Relaxed point defects in Sm2C3N6 (R-3c)

Each is one defect in a periodic cell, named by the atoms that it adds and removes. Nearby atoms may have rearranged, and its site needn't be the most stable one. Unless it was free, the lattice is the bulk crystal's, which may come from another functional.

One N vacancy (C18N35Sm12, charge -3), loosely relaxed in r2SCAN:
65
Lattice="-3.3342 -1.925 -9.9991 -10.0025 5.7749 0 0 11.5499 0" pbc="T T T"
Sm -13.25 11.63 -9.895
Sm -3.283 1.991 -9.809
Sm -6.576 7.809 -9.828
N -8.547 12.012 -8.879
N -9.357 3.867 -8.82
N -5.962 9.831 -8.769
N -11.677 13.006 -8.8
N -5.357 1.584 -8.738
N -11.838 6.248 -8.612
N -8.609 7.309 -8.642
N -2.802 3.927 -8.399
N -5.179 6.352 -8.365
C -8.58 11.547 -7.749
C -12.027 13.364 -7.666
C -5.733 1.765 -7.583
C -9.096 4.089 -7.637
C -5.622 9.916 -7.6
C -12.003 5.806 -7.474
C -9.047 7.513 -7.515
C -2.539 4.027 -7.2
C -5.194 5.868 -7.218
N -2.396 7.925 -6.556
N -8.595 11.068 -6.601
N -8.837 4.353 -6.462
N -6.114 1.92 -6.423
N -9.508 7.688 -6.393
N -5.302 10.027 -6.41
N -2.135 -0.391 -6.333
N -5.195 5.385 -6.088
N -2.266 4.132 -6.008
Sm -10.011 9.716 -5.163
Sm -3.376 9.402 -5.115
Sm -6.673 11.547 -5.054
Sm -10.142 5.766 -4.982
Sm -6.768 3.841 -4.938
Sm -3.631 5.036 -4.041
N -7.687 13.329 -3.826
N -8.224 5.39 -3.688
N -10.537 7.785 -3.722
N -8.054 10.032 -3.711
N -4.737 11.026 -3.696
N -3.92 7.492 -3.573
N -1.485 10.015 -3.605
N -1.203 5.209 -3.464
N -5.39 3.796 -3.17
C -7.911 13.6 -2.653
C -7.735 5.694 -2.606
C -4.322 11.277 -2.563
C -10.796 7.983 -2.537
C -1.405 9.602 -2.45
C -8.014 9.68 -2.533
C -4.25 7.866 -2.448
C -0.83 5.524 -2.343
C -4.518 3.483 -2.157
N -7.272 5.978 -1.508
N -8.124 13.913 -1.482
N -1.046 2.422 -1.359
N -7.996 9.325 -1.357
N -3.884 11.477 -1.433
N -4.569 8.256 -1.326
N -1.356 9.194 -1.29
N -0.439 5.815 -1.212
Sm -3.369 2.223 -0.543
Sm -6.432 3.861 -0.494
Sm -6.591 7.755 -0.11

One N vacancy (C18N35Sm12, charge -1, atomic moments summing to 1 μB), loosely relaxed in r2SCAN:
65
Lattice="-3.3342 -1.925 -9.9991 -10.0025 5.7749 0 0 11.5499 0" pbc="T T T"
Sm -9.981 1.95 -9.986
Sm -3.367 1.923 -9.859
Sm -6.643 7.835 -9.864
N -6.05 9.867 -8.785
N -5.458 1.552 -8.747
N -9.416 3.922 -8.656
N -8.598 12.018 -8.742
N -11.905 6.239 -8.631
N -8.633 7.256 -8.642
N -12.828 9.685 -8.561
N -11.896 12.955 -8.579
N -5.238 6.327 -8.522
C -5.786 1.734 -7.581
C -5.653 9.993 -7.637
C -8.587 11.531 -7.618
C -9.016 4.104 -7.508
C -11.919 5.735 -7.512
C -9.028 7.446 -7.498
C -5.244 5.835 -7.395
C -12.45 9.844 -7.403
C -12.292 13.111 -7.421
N -5.272 10.144 -6.471
N -8.558 11.041 -6.488
N -6.124 1.894 -6.406
N -8.633 4.318 -6.36
N -11.897 5.234 -6.393
N -9.443 7.61 -6.355
N -5.221 5.343 -6.268
N -2.706 7.471 -6.274
N -2.083 4.251 -6.247
Sm -3.353 9.52 -5.176
Sm -9.982 9.621 -5.136
Sm -6.625 3.817 -5.026
Sm -6.648 11.525 -4.993
Sm -10.017 5.733 -4.897
Sm -3.391 5.618 -4.648
N -10.525 7.73 -3.682
N -8.075 10.073 -3.67
N -4.679 10.999 -3.726
N -7.315 13.442 -3.654
N -8.039 5.268 -3.633
N -1.263 5.256 -3.598
N -3.937 7.715 -3.613
N -1.47 10.032 -3.639
N -4.854 4.098 -3.315
C -4.326 11.279 -2.582
C -0.895 2.187 -2.533
C -0.891 5.529 -2.461
C -7.66 5.559 -2.505
C -4.305 7.984 -2.473
C -1.435 9.612 -2.486
C -8.066 9.654 -2.514
C -7.698 13.71 -2.521
C -4.558 3.593 -2.194
N -1.255 2.442 -1.392
N -7.269 5.814 -1.371
N -8.087 9.234 -1.361
N -3.952 11.522 -1.44
N -8.085 14.014 -1.393
N -0.511 5.771 -1.32
N -4.656 8.279 -1.337
N -1.43 9.195 -1.33
Sm -3.491 2.173 -0.459
Sm -6.655 7.748 -0.109
Sm -10.005 13.517 -0.029

One N vacancy (C18N35Sm12, charge -2, atomic moments summing to 0.5 μB), loosely relaxed in r2SCAN:
65
Lattice="-3.3342 -1.925 -9.9991 -10.0025 5.7749 0 0 11.5499 0" pbc="T T T"
Sm -13.272 11.622 -9.924
Sm -3.302 1.963 -9.82
Sm -6.592 7.818 -9.832
N -5.407 1.58 -8.758
N -9.357 3.878 -8.785
N -5.994 9.863 -8.793
N -8.544 12.031 -8.845
N -11.699 12.964 -8.756
N -11.853 6.251 -8.615
N -8.614 7.295 -8.644
N -2.831 3.919 -8.42
N -5.19 6.351 -8.393
C -8.578 11.553 -7.719
C -5.753 1.755 -7.593
C -9.06 4.094 -7.608
C -5.628 9.953 -7.631
C -12.063 13.285 -7.612
C -11.974 5.789 -7.481
C -9.045 7.494 -7.513
C -2.546 4.033 -7.229
C -5.195 5.87 -7.25
N -8.592 11.064 -6.58
N -2.444 7.804 -6.497
N -6.105 1.909 -6.423
N -8.771 4.348 -6.44
N -9.497 7.666 -6.387
N -5.282 10.066 -6.45
N -12.063 5.342 -6.345
N -5.188 5.389 -6.119
N -2.255 4.153 -6.042
Sm -10.009 9.687 -5.164
Sm -3.361 9.43 -5.137
Sm -6.671 11.516 -5.051
Sm -6.746 3.829 -4.994
Sm -10.106 5.759 -4.955
Sm -3.572 5.167 -4.165
N -7.586 13.353 -3.797
N -8.15 5.374 -3.69
N -10.537 7.774 -3.707
N -8.066 10.035 -3.709
N -4.735 10.994 -3.695
N -3.921 7.527 -3.584
N -1.48 10.018 -3.606
N -1.206 5.224 -3.501
N -5.335 3.898 -3.175
C -7.733 5.668 -2.577
C -4.334 11.269 -2.566
C -7.849 13.624 -2.632
C -4.258 7.88 -2.454
C -10.82 7.975 -2.528
C -1.411 9.603 -2.452
C -8.034 9.67 -2.536
C -0.828 5.526 -2.377
C -4.532 3.576 -2.177
N -7.309 5.93 -1.457
N -8.101 13.937 -1.469
N -1.099 2.421 -1.358
N -8.025 9.301 -1.364
N -3.908 11.511 -1.438
N -4.585 8.249 -1.328
N -1.373 9.192 -1.293
N -0.444 5.803 -1.241
Sm -3.387 2.202 -0.511
Sm -6.506 3.874 -0.33
Sm -6.615 7.758 -0.109

One Sm vacancy (C18N36Sm11, charge -2, atomic moments summing to 0.7 μB), loosely relaxed in r2SCAN:
65
Lattice="-3.3342 -1.925 -9.9991 -10.0025 5.7749 0 0 11.5499 0" pbc="T T T"
Sm -3.344 1.935 -9.868
Sm -10.007 13.487 -9.819
N -12.08 6.077 -8.718
N -12.536 9.61 -8.684
N -5.907 9.887 -8.71
N -5.353 1.599 -8.622
N -9.458 3.917 -8.587
N -5.099 5.779 -8.648
N -8.993 7.241 -8.632
N -8.551 12.037 -8.602
N -11.978 12.927 -8.642
C -11.988 5.697 -7.56
C -5.739 1.76 -7.473
C -9.045 4.119 -7.453
C -5.204 5.529 -7.475
C -9.194 7.483 -7.47
C -12.235 9.866 -7.53
C -5.617 9.982 -7.542
C -8.577 11.558 -7.477
C -12.359 13.172 -7.505
N -11.871 5.312 -6.401
N -2.741 7.615 -6.365
N -11.945 10.151 -6.369
N -6.142 1.893 -6.319
N -8.658 4.339 -6.31
N -5.28 5.264 -6.259
N -9.419 7.707 -6.264
N -5.323 10.108 -6.342
N -8.572 11.087 -6.346
Sm -9.988 9.647 -5.083
Sm -3.308 9.607 -5.127
Sm -6.696 3.85 -5.023
Sm -3.343 5.747 -4.911
Sm -10.018 5.821 -4.895
Sm -6.67 11.53 -4.886
N -3.758 7.731 -3.741
N -1.523 10.256 -3.696
N -4.732 10.912 -3.72
N -4.795 4.371 -3.57
N -8.099 5.235 -3.578
N -1.378 5.254 -3.624
N -10.576 7.78 -3.62
N -8.106 10.111 -3.615
N -7.143 13.483 -3.584
C -4.402 7.794 -2.682
C -4.42 11.463 -2.651
C -1.212 9.702 -2.629
C -0.98 2.234 -2.487
C -0.966 5.497 -2.496
C -8.105 9.642 -2.481
C -4.737 4.027 -2.393
C -7.794 5.454 -2.407
C -7.472 13.629 -2.408
N -5.031 7.853 -1.661
N -0.893 9.165 -1.602
N -4.129 12.01 -1.623
N -1.366 2.502 -1.357
N -0.53 5.705 -1.371
N -8.146 9.174 -1.353
N -4.703 3.685 -1.22
N -7.476 5.651 -1.244
N -7.793 13.797 -1.242
Sm -3.339 1.974 -0.118
Sm -6.687 7.709 -0.117
Sm -9.992 13.472 -0.146

One C vacancy (C17N36Sm12, charge -4), loosely relaxed in r2SCAN:
65
Lattice="-3.3342 -1.925 -9.9991 -10.0025 5.7749 0 0 11.5499 0" pbc="T T T"
Sm -3.333 1.908 -9.933
Sm -10.021 13.469 -9.865
N -11.95 6.168 -8.842
N -5.344 1.467 -8.658
N -9.367 3.882 -8.672
N -5.913 9.717 -8.714
N -8.551 11.995 -8.658
N -8.647 7.078 -8.638
N -11.942 13.046 -8.589
N -2.915 3.749 -8.527
N -5.245 6.297 -8.421
C -11.929 5.656 -7.714
C -9.089 7.44 -7.555
C -5.594 9.973 -7.554
C -5.699 1.701 -7.51
C -9.004 4.026 -7.505
C -8.592 11.582 -7.506
C -2.478 4.013 -7.423
C -12.25 13.23 -7.413
C -5.263 5.811 -7.317
N -11.874 5.155 -6.618
N -9.537 7.783 -6.464
N -6.075 1.908 -6.361
N -5.294 10.248 -6.398
N -8.607 11.172 -6.354
N -8.659 4.189 -6.347
N -12.051 10.095 -6.309
N -5.25 5.309 -6.183
N -2.565 7.612 -6.243
Sm -10.017 9.638 -5.16
Sm -6.683 3.85 -5.065
Sm -10.146 5.731 -4.852
Sm -3.321 5.809 -4.851
Sm -3.16 9.721 -4.927
Sm -6.643 11.536 -4.927
N -1.651 10.582 -3.801
N -1.319 5.313 -3.654
N -4.06 7.709 -3.702
N -8.082 10.076 -3.701
N -4.731 4.258 -3.595
N -7.981 5.288 -3.632
N -10.495 7.873 -3.637
N -4.832 11.03 -3.569
N -7.207 13.496 -3.646
C -4.405 7.966 -2.558
C -8.049 9.636 -2.556
C -0.952 2.242 -2.519
C -7.613 5.499 -2.488
C -0.879 5.516 -2.524
C -7.574 13.706 -2.488
C -4.713 3.849 -2.442
C -4.455 11.311 -2.439
N -1.389 2.436 -1.384
N -4.773 8.242 -1.425
N -8.056 9.195 -1.415
N -10.42 11.44 -1.405
N -4.723 3.442 -1.286
N -7.218 5.692 -1.338
N -4.103 11.572 -1.297
N -7.918 13.937 -1.341
N -1.553 8.801 -1.178
Sm -3.309 1.872 -0.119
Sm -6.64 7.707 -0.116
Sm -0.105 7.776 -0.15
Sm -3.138 9.567 -0.067

One C vacancy (C17N36Sm12, charge -3, atomic moments summing to 0.8 μB), loosely relaxed in r2SCAN:
65
Lattice="-3.3342 -1.925 -9.9991 -10.0025 5.7749 0 0 11.5499 0" pbc="T T T"
Sm -3.32 1.967 -9.9
Sm -10.033 13.487 -9.863
N -11.927 6.265 -8.687
N -6 9.727 -8.692
N -12.013 13.034 -8.654
N -5.318 1.494 -8.644
N -9.45 3.9 -8.614
N -5.275 6.185 -8.603
N -8.613 7.111 -8.617
N -12.799 9.662 -8.643
N -8.563 12.033 -8.626
C -5.695 1.695 -7.497
C -9.059 4.061 -7.458
C -5.264 5.724 -7.482
C -11.944 5.797 -7.542
C -9.01 7.397 -7.492
C -12.38 9.865 -7.518
C -5.645 9.938 -7.532
C -8.59 11.564 -7.493
C -12.347 13.227 -7.488
N -6.095 1.87 -6.351
N -11.933 5.334 -6.419
N -9.418 7.66 -6.363
N -11.972 10.106 -6.378
N -5.31 10.174 -6.378
N -8.586 11.099 -6.361
N -8.684 4.241 -6.31
N -5.227 5.251 -6.338
N -2.688 7.619 -6.324
Sm -10.001 9.572 -5.154
Sm -6.666 3.85 -5.097
Sm -3.326 5.762 -4.93
Sm -3.172 9.612 -4.91
Sm -6.637 11.504 -4.915
Sm -10.115 5.629 -4.716
N -1.347 5.249 -3.682
N -4.069 7.63 -3.68
N -8.097 10.055 -3.664
N -1.473 10.157 -3.692
N -7.19 13.494 -3.664
N -4.729 4.255 -3.633
N -7.916 5.298 -3.62
N -10.582 7.789 -3.624
N -4.748 11.037 -3.599
C -0.983 2.22 -2.49
C -4.72 3.861 -2.472
C -7.565 5.528 -2.473
C -0.95 5.497 -2.547
C -4.412 7.915 -2.541
C -8.072 9.622 -2.516
C -4.414 11.344 -2.461
C -7.56 13.723 -2.513
N -0.529 5.704 -1.417
N -4.765 8.226 -1.409
N -8.082 9.191 -1.369
N -7.913 13.971 -1.371
N -1.367 2.464 -1.348
N -4.738 3.466 -1.311
N -7.196 5.738 -1.319
N -1.499 9.114 -1.31
N -4.091 11.627 -1.316
Sm -0.11 7.87 -0.29
Sm -3.32 1.928 -0.09
Sm -6.653 7.735 -0.062
Sm -3.186 9.649 -0.074

One interstitial N atom (C18N37Sm12, charge +1), loosely relaxed in r2SCAN:
67
Lattice="-3.3342 -1.925 -9.9991 -10.0025 5.7749 0 0 11.5499 0" pbc="T T T"
Sm -13.235 7.656 -9.824
Sm -10.044 13.421 -9.806
N -7.324 5.94 -8.924
N -6.113 9.715 -8.753
N -12.109 12.929 -8.664
N -5.248 1.405 -8.587
N -2.888 3.923 -8.568
N -11.65 6.331 -8.6
N -8.569 11.973 -8.627
N -9.563 3.822 -8.514
N -5.899 6.231 -8.528
N -8.251 7.044 -8.485
C -5.74 9.882 -7.597
C -5.668 1.627 -7.457
C -11.74 5.843 -7.478
C -8.599 11.496 -7.498
C -12.444 13.154 -7.506
C -9.094 4.041 -7.405
C -5.609 5.786 -7.376
C -12.459 9.881 -7.432
C -8.656 7.274 -7.305
N -11.799 5.358 -6.354
N -2.797 7.585 -6.354
N -5.375 10.082 -6.442
N -8.597 11.02 -6.367
N -6.106 1.82 -6.326
N -8.647 4.306 -6.29
N -5.279 5.352 -6.315
N -9.15 7.59 -6.262
N -12.049 10.088 -6.295
Sm -3.343 9.647 -5.259
Sm -10.023 9.612 -5.071
Sm -6.686 3.73 -5.031
Sm -6.686 11.463 -4.887
Sm -9.98 5.699 -4.773
Sm -3.31 5.799 -4.78
N -4.585 11.146 -3.804
N -3.976 7.833 -3.743
N -1.45 9.968 -3.679
N -4.79 4.314 -3.619
N -1.31 5.294 -3.613
N -10.576 7.717 -3.641
N -8.109 10.008 -3.603
N -7.257 13.436 -3.596
N -8.001 5.173 -3.549
C -4.472 8.203 -2.678
C -4.243 11.462 -2.671
C -0.933 2.188 -2.491
C -4.779 3.906 -2.46
C -0.904 5.487 -2.471
C -8.057 9.54 -2.466
C -1.408 9.528 -2.541
C -7.658 13.641 -2.457
C -7.597 5.46 -2.427
N -4.937 8.608 -1.623
N -3.881 11.734 -1.532
N -1.41 9.094 -1.389
N -1.277 2.463 -1.348
N -4.8 3.501 -1.305
N -7.179 5.707 -1.301
N -0.485 5.654 -1.333
N -8.043 9.077 -1.331
N -8.042 13.88 -1.315
Sm -3.342 9.799 -0.176
Sm -3.318 2.035 -0.132
Sm -6.515 7.641 -0.105
Sm -10.005 13.42 -0.13

One interstitial N atom (C18N37Sm12, charge +3), loosely relaxed in r2SCAN:
67
Lattice="-3.3342 -1.925 -9.9991 -10.0025 5.7749 0 0 11.5499 0" pbc="T T T"
Sm -9.912 1.918 -9.932
Sm -3.384 1.996 -9.948
Sm -6.723 7.624 -9.815
N -12.796 9.716 -8.666
N -5.236 1.28 -8.608
N -9.669 3.902 -8.618
N -5.142 6.332 -8.619
N -8.699 7.129 -8.642
N -8.502 12.037 -8.632
N -11.849 6.399 -8.531
N -6.282 9.665 -8.494
N -11.864 12.811 -8.522
C -12.171 5.698 -7.627
C -5.5 9.718 -7.6
C -12.3 13.459 -7.626
C -5.627 1.531 -7.471
C -9.223 4.104 -7.492
C -5.19 5.847 -7.494
C -9.09 7.378 -7.507
C -12.402 9.944 -7.53
C -8.495 11.566 -7.5
N -3.314 9.619 -7.254
N -2.485 -0.847 -6.662
N -2.792 8.358 -6.665
N -4.664 9.8 -6.646
N -8.795 4.336 -6.366
N -5.206 5.368 -6.367
N -9.501 7.599 -6.374
N -12.018 10.214 -6.395
N -8.452 11.08 -6.372
N -6.033 1.755 -6.335
Sm -6.707 3.819 -5.29
Sm -9.994 9.645 -5.21
Sm -3.397 5.554 -4.781
Sm -9.799 5.843 -4.764
Sm -6.811 11.684 -4.731
Sm -3.298 9.63 -4.571
N -7.79 5.393 -3.751
N -4.778 4.042 -3.748
N -1.31 5.279 -3.681
N -10.589 7.818 -3.685
N -7.443 13.646 -3.701
N -3.844 7.574 -3.587
N -8.156 10.054 -3.631
N -1.298 10.219 -3.558
N -4.833 11.063 -3.53
C -4.756 3.666 -2.581
C -7.419 5.566 -2.592
C -0.988 2.25 -2.546
C -0.961 5.541 -2.539
C -8.138 9.586 -2.498
C -7.77 13.879 -2.539
C -4.239 7.801 -2.44
C -1.332 9.757 -2.411
C -4.407 11.28 -2.389
N -1.373 2.481 -1.403
N -4.766 3.292 -1.416
N -7.037 5.71 -1.44
N -0.597 5.776 -1.388
N -8.149 9.125 -1.359
N -8.079 14.132 -1.382
N -4.608 8.093 -1.315
N -1.433 9.288 -1.292
N -3.945 11.441 -1.273
Sm -6.669 7.685 -0.156
Sm -10.013 13.472 -0.16
Sm -3.315 1.942 -0.133

One interstitial N atom (C18N37Sm12, charge -1), loosely relaxed in r2SCAN:
67
Lattice="-3.3342 -1.925 -9.9991 -10.0025 5.7749 0 0 11.5499 0" pbc="T T T"
Sm -13.318 11.611 -9.993
Sm -3.384 1.943 -9.917
Sm -6.669 7.741 -9.915
Sm -10.123 13.516 -9.745
N -12.463 13.732 -8.935
N -5.366 1.425 -8.652
N -11.914 6.273 -8.671
N -6.157 9.734 -8.68
N -2.92 3.822 -8.573
N -9.396 3.982 -8.627
N -5.336 6.207 -8.642
N -8.66 7.244 -8.649
N -8.547 12.063 -8.622
N -11.7 12.338 -8.372
C -12.424 13.263 -7.649
C -5.725 1.681 -7.507
C -9.004 4.174 -7.483
C -11.908 5.825 -7.53
C -5.308 5.775 -7.497
C -9.029 7.466 -7.5
C -5.744 9.941 -7.544
C -8.582 11.592 -7.494
C -12.483 9.794 -7.448
N -2.833 7.688 -6.454
N -6.1 1.905 -6.36
N -5.246 5.339 -6.351
N -11.87 5.378 -6.389
N -9.414 7.664 -6.352
N -5.351 10.182 -6.407
N -8.579 11.122 -6.359
N -8.63 4.392 -6.334
N -12.062 10.025 -6.318
Sm -3.326 9.625 -5.228
Sm -6.647 3.882 -5.082
Sm -10.012 9.653 -5.14
Sm -9.997 5.787 -4.865
Sm -3.307 5.859 -4.936
Sm -6.67 11.57 -4.889
N -1.308 5.358 -3.667
N -10.582 7.784 -3.662
N -3.922 7.813 -3.68
N -8.105 10.095 -3.655
N -1.439 10.061 -3.678
N -4.667 11.069 -3.686
N -4.77 4.41 -3.603
N -8.019 5.282 -3.621
N -7.21 13.544 -3.621
C -1.008 2.236 -2.536
C -4.802 3.959 -2.46
C -7.644 5.54 -2.478
C -0.935 5.589 -2.517
C -4.322 8.034 -2.544
C -1.433 9.611 -2.531
C -8.098 9.651 -2.512
C -4.3 11.321 -2.545
C -7.625 13.762 -2.481
N -1.42 2.491 -1.41
N -0.548 5.784 -1.371
N -4.71 8.283 -1.405
N -8.123 9.205 -1.37
N -1.459 9.167 -1.391
N -3.917 11.545 -1.4
N -8.021 14.005 -1.351
N -4.864 3.503 -1.322
N -7.254 5.77 -1.343
Sm -3.408 1.986 -0.16
Sm -6.664 7.745 -0.132

One interstitial N atom (C18N37Sm12, charge -3), loosely relaxed in r2SCAN:
67
Lattice="-3.3342 -1.925 -9.9991 -10.0025 5.7749 0 0 11.5499 0" pbc="T T T"
Sm -3.31 1.881 -9.902
Sm -9.9 5.703 -9.908
Sm -9.885 2.066 -9.752
Sm -6.904 7.391 -9.589
N -9.254 8.068 -8.911
N -5.293 1.321 -8.643
N -9.332 3.823 -8.59
N -12.002 6.146 -8.626
N -6.119 9.548 -8.556
N -12.771 9.657 -8.647
N -8.503 11.905 -8.631
N -11.928 12.945 -8.594
N -7.932 5.683 -8.509
N -4.984 6.314 -8.549
C -8.541 4.687 -7.852
C -9.435 7.902 -7.719
C -5.659 1.577 -7.498
C -12 5.716 -7.481
C -5.095 5.788 -7.452
C -12.364 9.878 -7.511
C -8.528 11.491 -7.482
C -12.3 13.185 -7.452
C -5.704 9.793 -7.431
N -8.489 4.565 -6.468
N -9.645 7.722 -6.502
N -6.033 1.807 -6.354
N -11.979 10.13 -6.374
N -11.968 5.289 -6.333
N -5.15 5.266 -6.343
N -2.691 7.613 -6.306
N -5.304 10.065 -6.298
N -8.527 11.075 -6.325
Sm -6.767 3.876 -5.212
Sm -9.884 5.714 -5.082
Sm -9.983 9.589 -5.125
Sm -3.289 9.582 -5.045
Sm -3.33 5.721 -4.844
Sm -6.639 11.529 -4.823
N -10.512 7.724 -3.655
N -3.912 7.692 -3.667
N -7.266 13.511 -3.671
N -4.756 4.272 -3.6
N -1.328 5.228 -3.617
N -8.011 5.256 -3.619
N -8.073 10.026 -3.643
N -1.37 10.04 -3.605
N -4.66 10.999 -3.596
C -4.371 7.968 -2.552
C -0.919 2.135 -2.518
C -4.703 3.812 -2.463
C -7.647 5.506 -2.471
C -0.944 5.49 -2.482
C -8.088 9.561 -2.497
C -1.43 9.568 -2.468
C -7.63 13.754 -2.52
C -4.291 11.194 -2.433
N -4.804 8.266 -1.46
N -1.324 2.352 -1.372
N -8.135 9.103 -1.369
N -7.977 14.016 -1.377
N -4.673 3.353 -1.323
N -7.263 5.738 -1.332
N -0.546 5.723 -1.347
N -1.521 9.093 -1.337
N -3.911 11.359 -1.289
Sm -3.313 13.322 -0.114
Sm -9.941 13.526 -0.144

One interstitial N atom (C18N37Sm12, charge +2, atomic moments summing to 0.7 μB), loosely relaxed in r2SCAN:
67
Lattice="-3.3342 -1.925 -9.9991 -10.0025 5.7749 0 0 11.5499 0" pbc="T T T"
Sm -9.896 1.904 -9.971
Sm -3.391 2.007 -9.977
Sm -6.65 7.693 -9.783
N -9.6 3.911 -8.678
N -12.829 9.704 -8.665
N -5.234 1.37 -8.612
N -5.126 6.287 -8.6
N -8.648 7.103 -8.622
N -8.519 12.032 -8.647
N -11.783 6.611 -8.511
N -6.104 9.652 -8.543
N -11.791 12.652 -8.48
C -11.921 5.91 -7.57
C -11.99 13.381 -7.566
C -5.668 1.601 -7.487
C -9.173 4.087 -7.539
C -5.192 5.825 -7.467
C -9.064 7.324 -7.491
C -12.463 9.906 -7.515
C -8.595 11.555 -7.519
N -2.503 9.657 -7.361
C -5.755 9.862 -7.388
N -12.009 5.017 -6.64
N -12.171 14.259 -6.645
N -6.122 1.805 -6.367
N -8.78 4.293 -6.397
N -9.517 7.513 -6.366
N -12.1 10.147 -6.364
N -8.637 11.077 -6.391
N -5.23 5.37 -6.328
N -5.424 10.097 -6.229
Sm -6.736 3.81 -5.242
Sm -10.06 9.56 -5.216
Sm -3.546 9.698 -4.855
Sm -3.423 5.557 -4.759
Sm -9.972 5.706 -4.807
Sm -6.827 11.574 -4.838
N -4.805 4.068 -3.704
N -1.342 5.219 -3.67
N -7.971 5.29 -3.7
N -10.657 7.717 -3.694
N -3.923 7.668 -3.7
N -8.218 10.009 -3.659
N -7.396 13.594 -3.688
N -1.562 10.195 -3.587
N -4.85 11.115 -3.51
C -7.536 5.524 -2.575
C -1.017 2.174 -2.545
C -4.743 3.675 -2.542
C -0.968 5.515 -2.546
C -4.271 7.894 -2.534
C -8.168 9.55 -2.526
C -1.487 9.713 -2.456
C -7.732 13.836 -2.536
C -4.419 11.306 -2.372
N -7.082 5.723 -1.456
N -1.363 2.436 -1.397
N -4.712 3.292 -1.383
N -0.58 5.78 -1.411
N -4.597 8.158 -1.388
N -8.149 9.101 -1.379
N -8.052 14.098 -1.377
N -1.451 9.231 -1.333
N -3.968 11.455 -1.248
Sm -6.616 7.709 -0.206
Sm -10.006 13.475 -0.168
Sm -3.275 1.876 -0.053

One interstitial N atom (C18N37Sm12, charge -2, atomic moments summing to 0.7 μB), loosely relaxed in r2SCAN:
67
Lattice="-3.3342 -1.925 -9.9991 -10.0025 5.7749 0 0 11.5499 0" pbc="T T T"
Sm -3.327 1.884 -9.878
Sm -9.934 5.721 -9.937
Sm -9.887 1.993 -9.803
Sm -6.836 7.446 -9.679
N -9.131 7.952 -8.858
N -5.312 1.326 -8.64
N -9.325 3.789 -8.592
N -7.877 5.48 -8.59
N -11.983 6.15 -8.624
N -6.1 9.543 -8.582
N -12.769 9.674 -8.635
N -8.518 11.888 -8.648
N -11.911 12.947 -8.598
N -5 6.351 -8.546
C -8.558 4.609 -7.829
C -9.368 7.852 -7.667
C -5.687 1.593 -7.5
C -11.983 5.721 -7.477
C -5.098 5.815 -7.452
C -5.697 9.796 -7.453
C -12.364 9.892 -7.497
C -8.535 11.478 -7.496
C -12.293 13.183 -7.457
N -8.53 4.609 -6.472
N -9.622 7.728 -6.458
N -6.071 1.833 -6.362
N -11.982 10.14 -6.358
N -11.953 5.294 -6.329
N -5.154 5.287 -6.346
N -2.694 7.61 -6.314
N -5.31 10.078 -6.319
N -8.525 11.066 -6.338
Sm -6.759 3.889 -5.223
Sm -9.974 9.615 -5.102
Sm -3.314 9.591 -5.062
Sm -9.918 5.741 -5.026
Sm -3.335 5.741 -4.829
Sm -6.641 11.531 -4.842
N -3.924 7.705 -3.657
N -7.282 13.539 -3.683
N -4.783 4.267 -3.623
N -1.341 5.241 -3.6
N -8.006 5.262 -3.619
N -10.515 7.738 -3.644
N -1.384 10.047 -3.599
N -8.081 10.06 -3.616
N -4.663 11.009 -3.598
C -0.92 2.151 -2.505
C -4.73 3.792 -2.493
C -7.636 5.51 -2.474
C -0.957 5.499 -2.465
C -4.373 7.968 -2.538
C -8.086 9.591 -2.473
C -1.444 9.578 -2.464
C -7.644 13.772 -2.532
C -4.282 11.187 -2.439
N -1.322 2.369 -1.362
N -4.703 3.319 -1.358
N -4.798 8.256 -1.436
N -7.988 14.026 -1.384
N -7.246 5.735 -1.334
N -0.556 5.728 -1.328
N -8.124 9.127 -1.345
N -1.534 9.104 -1.33
N -3.886 11.338 -1.294
Sm -3.304 13.323 -0.116
Sm -9.952 13.522 -0.136

One interstitial Sm atom (C18N36Sm13, charge +3), loosely relaxed in r2SCAN:
67
Lattice="-3.3342 -1.925 -9.9991 -10.0025 5.7749 0 0 11.5499 0" pbc="T T T"
Sm -3.338 9.615 -9.989
Sm -3.282 1.981 -9.777
Sm -6.745 7.724 -9.76
Sm -9.99 13.382 -9.812
N -12.153 5.7 -8.817
N -5.528 9.712 -8.789
N -12.308 13.451 -8.815
N -5.319 1.422 -8.653
N -9.414 3.897 -8.704
N -5.247 6.196 -8.693
N -8.82 7.263 -8.681
N -12.63 9.772 -8.687
N -8.556 11.859 -8.66
C -9.012 4.128 -7.566
C -12.027 5.465 -7.6
C -5.251 5.728 -7.553
C -2.58 7.68 -7.595
C -5.4 9.941 -7.567
C -5.715 1.656 -7.51
C -9.194 7.482 -7.53
C -12.257 9.997 -7.533
C -8.546 11.437 -7.501
N -6.117 1.854 -6.369
N -8.639 4.386 -6.425
N -11.903 5.213 -6.418
N -5.221 5.272 -6.416
N -9.575 7.672 -6.382
N -2.865 7.695 -6.416
N -11.905 10.241 -6.389
N -5.261 10.176 -6.385
N -8.511 11.019 -6.353
Sm -6.666 3.83 -5.15
Sm -9.987 9.641 -5.068
Sm -9.983 5.772 -4.98
Sm -3.344 9.633 -4.987
Sm -3.35 5.756 -4.916
Sm -6.657 11.567 -4.829
N -4.825 4.377 -3.624
N -8.075 5.223 -3.591
N -1.433 5.158 -3.59
N -10.472 7.705 -3.562
N -3.763 7.726 -3.594
N -8.119 10.124 -3.561
N -1.435 10.187 -3.56
N -4.701 11.012 -3.55
N -7.222 13.545 -3.61
C -4.791 3.959 -2.477
C -7.623 13.743 -2.469
C -1.08 5.4 -2.446
C -7.938 5.458 -2.409
C -10.755 7.717 -2.382
C -4.144 7.915 -2.447
C -8.088 9.668 -2.424
C -1.31 9.934 -2.377
C -4.328 11.27 -2.409
N -4.781 3.537 -1.318
N -0.709 5.623 -1.291
N -4.516 8.134 -1.295
N -8.091 9.2 -1.285
N -3.926 11.499 -1.27
N -8.018 13.977 -1.325
N -1.025 1.943 -1.162
N -7.812 5.687 -1.186
N -1.185 9.697 -1.161
Sm -3.354 2.012 -0.17
Sm -6.586 7.676 -0.222
Sm -10.052 13.421 -0.202
